Relaxed structures from a DFT study of the reaction O-H* + SiCl4 → O-SiCl3* + HCl (first ligand exchange) on hydroxylated monoclinic HfO2(-111), with 2.3 terminal OH and 2.3 bridging OH per nm²

They can include metastable forms and reference structures, such as a clean host or a free molecule. Learned potentials proposed many of the starting structures, and made any amorphous part.

A slab (Cl3H11Hf36O78Si), relaxed in r2SCAN+rVV10 with the first 45 atoms held:
129
Lattice="11.8704 0 0 -4.9449 11.0328 0 0 0 27.5" pbc="T T F"
H 5.751 0.775 6.004
H 0.148 4.439 6
H 6.411 8.122 6.001
O 6.536 0.742 6.556
O 0.933 4.409 6.553
O 7.196 8.091 6.554
H 7.313 2.317 6.789
H 1.708 5.995 6.787
H -3.897 9.674 6.787
O 7.827 3.063 7.194
O 2.221 6.74 7.193
O -3.384 10.418 7.194
O 10.59 0.437 7.717
O 4.985 4.115 7.717
O -0.62 7.793 7.717
O 4.18 0.523 7.891
O -1.425 4.201 7.891
O 4.84 7.878 7.891
O 1.743 1.992 8.309
Hf 9.5 2.307 8.263
O 8.008 5.67 8.308
Hf 3.895 5.984 8.263
O 2.403 9.348 8.307
Hf -1.71 9.662 8.263
Hf 6.26 0.164 8.485
O 8.253 0.694 8.528
Hf 3.756 2.563 8.468
Hf 0.655 3.841 8.484
O 2.648 4.372 8.528
Hf -1.849 6.241 8.467
Hf 6.92 7.519 8.484
O -2.957 8.05 8.527
Hf 4.416 9.918 8.467
Hf 0.508 0.409 8.787
Hf 6.774 4.087 8.787
Hf 1.168 7.764 8.787
O 5.817 2.116 9.188
O 0.213 5.793 9.187
O 6.478 9.47 9.187
O -0.556 2.245 9.378
O 5.71 5.923 9.378
O 0.104 9.6 9.378
O 8.502 3.201 9.728
O 2.897 6.879 9.728
O -2.708 10.556 9.728
O 3.695 2.755 10.431
O -1.909 6.443 10.436
O 4.359 10.119 10.434
O 6.604 0.141 10.789
O 1.008 3.817 10.786
O 7.281 7.506 10.796
O 0.209 0.294 10.941
O 6.475 3.983 10.938
O 0.864 7.662 10.941
Hf 5.492 1.975 11.291
Hf -0.117 5.655 11.3
Hf 6.151 9.331 11.293
Hf -0.267 2.272 11.541
Hf 5.999 5.961 11.543
O 4.225 0.411 11.638
O -1.38 4.084 11.611
O 4.883 7.773 11.607
Hf 0.384 9.632 11.585
O 9.626 1.675 11.667
Hf 8.513 3.49 11.75
O 4.022 5.367 11.669
Hf 2.901 7.18 11.748
O -1.591 9.031 11.677
Hf -2.69 10.843 11.754
Hf 8.357 0.121 11.978
Hf 2.758 3.806 11.968
Hf -2.829 7.458 12.002
O 1.78 1.778 12.364
O 8.041 5.472 12.367
O 2.413 9.16 12.362
O 7.231 1.945 12.49
O 1.634 5.637 12.487
O -3.975 9.305 12.521
O 4.56 3.025 12.827
O 5.206 10.352 12.849
O -1.051 6.657 12.855
O -0.279 2.527 13.567
O 5.995 6.243 13.575
O 0.315 9.847 13.637
O 8.8 3.483 13.899
O 3.214 7.198 13.908
O 2.422 3.687 14.046
O -2.378 10.843 13.974
O -3.122 7.358 14.118
O 3.085 11.026 14.076
Hf 1.472 1.689 14.502
Hf 7.735 5.345 14.498
Hf 2.109 9.034 14.502
O 5.598 1.415 14.743
O -0.003 5.043 14.743
Hf 7.597 1.926 14.81
Hf 4.497 3.26 14.781
Hf 1.996 5.604 14.795
O 6.254 8.76 14.766
Hf -3.671 9.3 14.763
Hf 5.13 10.573 14.811
Hf -1.083 6.802 14.866
O 0.231 0.101 14.986
Hf -1.266 3.433 15.037
O 6.516 3.782 14.985
Hf 4.997 7.151 15.04
O 0.911 7.429 14.951
Hf -0.581 10.919 15.141
O 9.666 1.557 15.413
O 4.068 5.263 15.399
O 3.267 1.759 15.502
O 9.512 5.255 15.524
O 3.923 9.014 15.559
O -1.565 8.917 15.651
O 0.429 2.703 16.084
O 6.69 6.381 16.092
O 1.158 10.075 16.065
H 0.941 3.453 16.493
H 1.654 10.782 16.545
H 7.21 7.068 16.559
O 7.309 1.386 16.739
O 1.712 4.988 16.706
O -3.71 8.703 16.725
H 8.06 1.395 17.338
H 2.464 4.969 17.303
Si -2.202 8.779 17.333
Cl -0.918 7.047 17.555
Cl -1.392 10.788 17.662
Cl -2.732 8.661 19.383

A slab (Cl3H11Hf36O78Si), relaxed in r2SCAN+rVV10 with the first 45 atoms held:
129
Lattice="11.8704 0 0 -4.9449 11.0328 0 0 0 27.5" pbc="T T F"
H 5.751 0.775 6.004
H 0.148 4.439 6
H 6.411 8.122 6.001
O 6.536 0.742 6.556
O 0.933 4.409 6.553
O 7.196 8.091 6.554
H 7.313 2.317 6.789
H 1.708 5.995 6.787
H -3.897 9.674 6.787
O 7.827 3.063 7.194
O 2.221 6.74 7.193
O -3.384 10.418 7.194
O 10.59 0.437 7.717
O 4.985 4.115 7.717
O -0.62 7.793 7.717
O 4.18 0.523 7.891
O -1.425 4.201 7.891
O 4.84 7.878 7.891
O 1.743 1.992 8.309
Hf 9.5 2.307 8.263
O 8.008 5.67 8.308
Hf 3.895 5.984 8.263
O 2.403 9.348 8.307
Hf -1.71 9.662 8.263
Hf 6.26 0.164 8.485
O 8.253 0.694 8.528
Hf 3.756 2.563 8.468
Hf 0.655 3.841 8.484
O 2.648 4.372 8.528
Hf -1.849 6.241 8.467
Hf 6.92 7.519 8.484
O -2.957 8.05 8.527
Hf 4.416 9.918 8.467
Hf 0.508 0.409 8.787
Hf 6.774 4.087 8.787
Hf 1.168 7.764 8.787
O 5.817 2.115 9.188
O 0.213 5.793 9.187
O 6.478 9.47 9.187
O -0.555 2.245 9.378
O 5.71 5.923 9.378
O 0.105 9.6 9.378
O 8.502 3.201 9.728
O 2.897 6.879 9.728
O -2.708 10.556 9.728
O 3.695 2.755 10.431
O -1.909 6.444 10.436
O 4.359 10.12 10.434
O 6.605 0.141 10.79
O 1.008 3.817 10.786
O 7.281 7.506 10.796
O 0.209 0.294 10.941
O 6.475 3.984 10.938
O 0.864 7.662 10.941
Hf 5.492 1.975 11.291
Hf -0.117 5.656 11.3
Hf 6.151 9.332 11.293
Hf -0.267 2.272 11.541
Hf 5.999 5.962 11.543
O 4.226 0.412 11.639
O -1.38 4.084 11.611
O 4.883 7.773 11.607
Hf 0.385 9.632 11.585
O 9.627 1.676 11.667
Hf 8.513 3.49 11.75
O 4.022 5.367 11.669
Hf 2.901 7.18 11.748
O -1.59 9.031 11.677
Hf -2.69 10.843 11.755
Hf 8.358 0.121 11.979
Hf 2.758 3.807 11.968
Hf -2.829 7.458 12.002
O 1.78 1.778 12.364
O 8.041 5.472 12.368
O 2.414 9.16 12.362
O 7.231 1.945 12.49
O 1.634 5.637 12.487
O -3.975 9.305 12.521
O 4.56 3.025 12.827
O 5.206 10.353 12.849
O -1.051 6.657 12.855
O -0.279 2.527 13.567
O 5.995 6.243 13.575
O 0.315 9.847 13.637
O 8.8 3.484 13.899
O 3.215 7.198 13.908
O 2.423 3.688 14.046
O -2.378 10.843 13.975
O -3.121 7.358 14.118
O 3.085 11.025 14.076
Hf 1.472 1.689 14.502
Hf 7.735 5.345 14.498
Hf 2.109 9.035 14.502
O 5.598 1.415 14.744
O -0.003 5.043 14.742
Hf 7.597 1.926 14.81
Hf 4.498 3.26 14.781
Hf 1.996 5.604 14.795
O 6.255 8.76 14.766
Hf -3.671 9.3 14.764
Hf 5.13 10.573 14.811
Hf -1.082 6.802 14.866
O 0.231 0.101 14.986
Hf -1.266 3.433 15.037
O 6.516 3.782 14.984
Hf 4.997 7.151 15.04
O 0.911 7.429 14.952
Hf -0.581 10.919 15.142
O 9.667 1.557 15.413
O 4.068 5.263 15.399
O 3.268 1.759 15.502
O 9.512 5.254 15.525
O 3.923 9.014 15.559
O -1.564 8.917 15.652
O 0.429 2.704 16.084
O 6.69 6.381 16.092
O 1.159 10.076 16.066
H 0.941 3.454 16.492
H 1.655 10.784 16.544
H 7.21 7.064 16.564
O 7.309 1.386 16.739
O 1.712 4.988 16.706
O -3.709 8.705 16.727
H 8.061 1.393 17.337
H 2.464 4.968 17.303
Si -2.2 8.78 17.333
Cl -0.919 7.046 17.555
Cl -1.391 10.789 17.663
Cl -2.731 8.663 19.384
